Relaxed surfaces of ThInCa2Te4 (I4/mmm)

Miller indices refer to the conventional cell with roughly a = 6.4 Å, c = 12.8 Å. A slab's termination, or an adsorbate's site, needn't be the most stable one. Unless it was free, the lattice is the bulk crystal's, which may come from another functional.

A (100) slab (8 Ca, 4 In, 16 Te and 4 Th atoms), relaxed in r2SCAN+rVV10:
32
Lattice="6.3615 0 0 0 12.8759 0 0 0 25.1622" pbc="T T F"
In 0 6.438 7.437
Te 0 3.083 7.719
Te 0 9.793 7.719
Te 3.181 0 7.802
Te 3.181 6.438 7.782
Ca 3.181 3.227 7.989
Ca 3.181 9.649 7.989
Th 0 0 8.1
Te 0 6.438 10.674
Ca 0 3.247 10.929
Th 3.181 6.438 10.87
Ca 0 9.629 10.929
Te 0 0 11.107
Te 3.181 3.266 11.052
Te 3.181 9.61 11.052
In 3.181 0 11.157
In 0 6.438 14.005
Te 0 3.172 14.11
Te 3.181 6.438 14.055
Te 0 9.704 14.11
Ca 3.181 3.191 14.233
Ca 3.181 9.685 14.233
Th 0 0 14.292
Te 3.181 0 14.488
Th 3.181 6.438 17.062
Ca 0 3.211 17.173
Ca 0 9.665 17.173
Te 0 0 17.38
Te 3.181 3.355 17.443
Te 0 6.438 17.36
Te 3.181 9.52 17.443
In 3.181 0 17.725

A (001) slab (4 Ca, 2 In, 8 Te and 2 Th atoms), relaxed in r2SCAN+rVV10 with the first 8 atoms held:
16
Lattice="6.3615 0 0 0 6.3615 0 0 0 25.3332" pbc="T T F"
In 0 0 11.085
Te 3.181 0 11.085
Te 0 3.181 11.085
Th 3.181 3.181 11.085
Te 3.181 3.181 14.248
Ca 3.181 0 14.304
Ca 0 3.181 14.304
Te 0 0 14.361
Te 0 0 7.68
Te 3.181 3.181 7.87
Ca 3.181 0 7.985
Ca 0 3.181 7.985
Th 0 0 17.366
Te 3.181 0 17.527
Te 0 3.181 17.527
In 3.181 3.181 18.449

A (101) slab (12 Ca, 6 In, 24 Te and 6 Th atoms), relaxed in r2SCAN+rVV10:
48
Lattice="6.3615 0 0 0 14.3616 0 0 0 32.7301" pbc="T T F"
In 0 5.975 7.519
Te 3.181 5.961 7.922
Te 3.181 1.523 9.218
Te 0 8.76 9.201
Ca 3.181 8.612 9.441
Ca 0 1.654 9.546
Te 0 4.563 10.423
Th 3.181 4.404 10.51
Te 3.181 11.569 10.526
Th 0 11.34 10.886
Ca 3.181 0.047 12.021
Ca 0 7.281 12.088
Te 0 14.28 12.059
Te 3.181 7.153 12.157
In 0 2.991 13.433
Te 3.181 2.972 13.446
In 3.181 10.126 13.504
Te 0 10.106 13.645
Te 3.181 13.085 14.918
Ca 3.181 5.819 14.983
Te 0 5.884 14.953
Ca 0 13.008 14.988
Te 0 1.581 16.29
Th 3.181 1.581 16.289
Th 0 8.69 16.441
Te 3.181 8.69 16.44
Ca 0 4.452 17.747
Ca 3.181 11.625 17.742
Te 3.181 4.388 17.777
Te 0 11.548 17.812
Te 3.181 0.165 19.086
In 0 0.145 19.226
Te 0 7.299 19.284
In 3.181 7.281 19.297
Ca 3.181 2.99 20.642
Te 0 3.119 20.573
Ca 0 10.224 20.709
Te 3.181 10.353 20.671
Th 3.181 13.293 21.844
Th 0 5.867 22.22
Te 0 13.064 22.204
Te 3.181 5.708 22.307
Ca 3.181 8.617 23.184
Ca 0 1.659 23.289
Te 3.181 1.511 23.529
Te 0 8.748 23.513
Te 0 4.31 24.808
In 3.181 4.296 25.211

A (105) slab (20 Ca, 10 In, 40 Te and 10 Th atoms), relaxed in r2SCAN+rVV10:
80
Lattice="6.3615 0 0 0 34.3147 0 0 0 27.5551" pbc="T T F"
In 0 2.391 7.789
Te 3.181 2.145 7.942
Te 3.181 26.652 8.499
Te 0 9.552 8.592
Ca 3.181 9.417 8.826
Ca 0 26.422 8.842
Te 3.181 16.51 8.923
In 3.181 13.355 9.056
In 0 30.505 9.078
Te 0 33.776 9.103
Te 0 23.405 9.156
Th 0 16.339 9.32
Te 3.181 6.44 9.379
Th 3.181 33.852 9.381
Ca 3.181 23.728 9.668
Ca 0 6.65 9.787
Te 0 13.517 10.21
Te 3.181 30.835 10.177
Ca 3.181 3.609 10.727
Te 3.181 20.783 10.773
Te 0 3.649 10.85
Ca 0 20.895 10.96
Th 3.181 27.943 11.399
Te 0 28.129 11.39
Te 3.181 10.84 11.524
Th 0 10.717 11.562
Ca 3.181 17.771 11.852
Te 0 17.861 11.944
Ca 0 0.68 12.052
Te 3.181 0.713 12.184
In 0 24.864 12.221
In 3.181 7.674 12.386
Te 3.181 24.956 12.569
Te 0 7.767 12.733
Ca 0 14.799 13.116
Te 3.181 14.876 13.085
Ca 3.181 31.963 13.184
Te 0 32.079 13.198
Te 3.181 4.736 13.748
Th 3.181 22.018 13.724
Th 0 4.802 13.831
Te 0 22.084 13.807
Ca 3.181 12.021 14.439
Te 3.181 29.056 14.357
Ca 0 29.172 14.371
Te 0 11.944 14.471
Te 3.181 19.053 14.822
Te 0 1.864 14.986
In 0 19.146 15.169
In 3.181 1.956 15.334
Te 0 26.107 15.371
Ca 3.181 26.14 15.503
Te 3.181 8.959 15.611
Ca 0 9.049 15.703
Te 0 15.98 16.031
Th 3.181 16.103 15.994
Te 3.181 33.006 16.165
Th 0 33.192 16.156
Ca 3.181 5.926 16.595
Te 3.181 23.171 16.705
Te 0 6.037 16.782
Ca 0 23.211 16.828
Te 3.181 13.304 17.345
Te 0 30.3 17.378
Ca 3.181 20.17 17.768
Ca 0 3.092 17.887
Th 3.181 10.481 18.235
Te 0 20.38 18.176
Th 0 27.283 18.174
Te 3.181 3.415 18.399
In 0 13.465 18.499
Te 3.181 27.359 18.452
In 3.181 30.629 18.477
Te 0 10.311 18.632
Ca 3.181 0.398 18.713
Ca 0 17.403 18.729
Te 3.181 17.268 18.963
Te 0 0.168 19.056
Te 0 24.675 19.613
In 3.181 24.429 19.766
